Relaxed surfaces of HgZnGeS4 (I-4)

Miller indices refer to the conventional cell with roughly a = 5.5 Å, c = 10.1 Å. A slab's termination, or an adsorbate's site, needn't be the most stable one. Unless it was free, the lattice is the bulk crystal's, which may come from another functional.

A (101) slab (3 Ge, 3 Hg, 12 S and 3 Zn atoms), relaxed in r2SCAN+rVV10 with the first 7 atoms held:
21
Lattice="5.6035 0 0 -2.8018 5.6891 0 0 0 27.3285" pbc="T T F"
S 1.276 4.854 11.947
Hg 2.802 2.929 12.519
S 1.356 0.966 13.161
Ge 0 5.084 13.738
S -1.276 3.43 14.463
Zn 0 1.55 14.957
S 1.445 5.398 15.382
S 3.792 1.775 6.854
Hg -0.167 0.514 8.053
S 1.357 3.844 8.198
Ge 2.796 2.269 8.733
S 1.616 0.566 9.642
Zn 0.049 4.308 10.029
S 4.224 2.546 10.434
S 1.217 2.05 16.883
Hg 2.813 0.198 17.437
S -1.422 3.826 17.972
Ge -0.007 2.267 18.748
Zn 2.498 4.241 19.375
S 4.298 0.598 19.46
S 1.25 2.736 20.447

A (100) slab (4 Ge, 4 Hg, 16 S and 4 Zn atoms), relaxed in r2SCAN+rVV10:
28
Lattice="5.6035 0 0 0 9.9026 0 0 0 25.436" pbc="T T F"
S 3.787 1.069 6.942
S 1.488 3.755 7.105
Ge 2.788 2.481 8.276
Hg 5.436 0.618 8.599
Zn 0.295 4.556 8.804
S 4.179 3.498 9.752
S 1.258 6.363 9.8
S 1.625 1.428 9.943
S 4.202 8.522 9.977
Hg 2.793 4.991 11.303
Ge 5.584 7.435 11.295
Zn 2.815 9.821 11.275
S 1.446 8.5 12.583
S 4.045 1.35 12.669
S 4.361 6.301 12.767
S 1.356 3.549 12.853
Hg 0.009 0.04 14.133
Ge 2.822 2.484 14.141
Zn 5.59 4.869 14.161
S 4.203 3.571 15.459
S 1.176 6.38 15.493
S 1.544 1.412 15.636
S 4.227 8.449 15.684
Zn 2.507 9.507 16.632
Hg 2.97 5.57 16.837
Ge 0.014 7.432 17.16
S 1.313 8.706 18.331
S 4.618 6.021 18.494

A (121) slab (5 Ge, 5 Hg, 20 S and 5 Zn atoms), relaxed in r2SCAN+rVV10 with the first 12 atoms held:
35
Lattice="6.3416 0 0 1.0855 10.0914 0 0 0 25.8938" pbc="T T F"
S 2.251 2.07 11.254
Zn 6.342 1.556 11.536
S 1.352 5.986 11.929
Ge 5.646 5.179 12.143
S 7.352 9.532 12.5
Hg 4.951 8.802 12.75
S 5.289 3.128 12.888
S 4.726 6.47 13.684
Zn 2.476 5.957 13.965
S 2.743 0.295 14.358
Ge 1.781 9.58 14.572
S 2.4 3.842 14.93
S 3.628 6.971 6.99
S 2.486 0.97 7.617
Ge 1.76 6.267 7.639
S 6.599 7.858 7.808
S 1.191 4.282 7.97
Hg 1.592 9.842 8.115
Zn 4.702 7.235 9.063
S 5.322 1.48 9.475
Ge 3.227 0.814 9.665
S 4.83 5.169 10.07
Hg 2.414 4.334 10.216
S 3.84 8.847 10.437
Hg 6.309 3.16 15.243
S 1.75 7.528 15.47
S 6.09 0.769 16.108
Zn 3.787 0.388 16.479
Zn 6.356 6.694 16.845
Ge 3.091 3.921 17.033
S 5.267 4.596 17.071
S 5.309 8.519 17.812
S 2.953 1.969 17.946
Hg 3.437 7.163 18.06
S 1.843 5.435 18.261

A (001) slab (3 Ge, 3 Hg, 12 S and 3 Zn atoms), relaxed in r2SCAN+rVV10 with the first 9 atoms held:
21
Lattice="5.6035 0 0 0 5.6035 0 0 0 28.9939" pbc="T T F"
Zn 0 0 12.021
Hg 2.802 2.802 12.021
S 1.356 1.276 13.414
S 4.247 4.328 13.414
Ge 2.802 0 14.497
S 4.078 1.445 15.58
S 1.526 4.158 15.58
Hg 0 0 16.973
Zn 2.802 2.802 16.973
Hg 0 0 7.914
S 1.482 1.784 8.148
S 4.122 3.82 8.148
Ge 0 2.802 9.448
S 4.351 1.353 10.61
S 1.252 4.251 10.61
S 1.432 1.518 18.39
S 4.172 4.085 18.39
Ge 0 2.802 19.538
Zn 0 0 20.809
S 4.226 1.62 20.794
S 1.377 3.984 20.794

A (101) slab (5 Ge, 5 Hg, 20 S and 5 Zn atoms), relaxed in r2SCAN+rVV10 with the first 14 atoms held:
35
Lattice="5.6035 0 0 -2.8018 5.6891 0 0 0 37.0823" pbc="T T F"
Ge 0 5.084 13.738
S -1.276 3.43 14.463
Zn 0 1.55 14.957
S 1.445 5.398 15.382
S 1.276 2.094 16.824
Hg 2.802 0.17 17.396
S -1.445 3.895 18.037
Ge 0 2.324 18.615
S 4.328 0.67 19.34
Zn 2.802 4.479 19.834
S 1.445 2.638 20.259
S -1.526 5.023 21.701
Hg 0 3.099 22.272
S 4.158 1.135 22.914
S 3.77 1.781 6.827
Hg -0.181 0.531 8.028
S 1.342 3.858 8.171
Ge 2.777 2.28 8.707
S 1.597 0.581 9.623
Zn 0.033 4.323 10.002
S 4.216 2.553 10.401
S 1.258 4.873 11.913
Hg 2.812 2.942 12.48
S 1.351 0.978 13.168
Ge 2.808 5.251 23.509
S 1.541 3.582 24.232
Zn 2.823 1.711 24.733
S -1.343 5.569 25.161
S 4.039 2.221 26.655
Hg 0.028 0.37 27.218
S 1.397 3.996 27.742
Ge 2.813 2.438 28.519
Zn -0.284 4.412 29.148
S 1.517 0.77 29.237
S 4.069 2.908 30.219
